Relaxed structures from a DFT study of a free-standing 0.44 nm diameter [110] nanowire of RhSi (P213); 8 atoms per repeat

They can include metastable forms, forms that only their symmetry keeps from distorting, and reference structures, such as a clean host or a free molecule. Many lattices were held, and may come from another functional.

A wire (4 Rh and 4 Si atoms), relaxed in PBEsol:
8
Lattice="6.6266 0 0 0 15.3 0 0 -7.65 13.2502" pbc="T F F"
Rh 5.388 3.885 5.147
Rh 1.103 2.721 5.267
Si 3.142 3.657 5.471
Si 0.619 4.757 6.313
Si 4.979 3.957 7.353
Si 1.599 2.709 7.464
Rh 2.789 4.707 7.481
Rh 0.259 4.206 8.505

A wire (4 Rh and 4 Si atoms), relaxed in r2SCAN:
8
Lattice="6.6266 0 0 0 15.3 0 0 -7.65 13.2502" pbc="T F F"
Rh 5.387 3.888 5.124
Rh 1.121 2.708 5.275
Si 3.144 3.674 5.479
Si 0.61 4.742 6.32
Si 4.974 3.963 7.331
Si 1.616 2.718 7.472
Rh 2.79 4.725 7.49
Rh 0.239 4.184 8.51
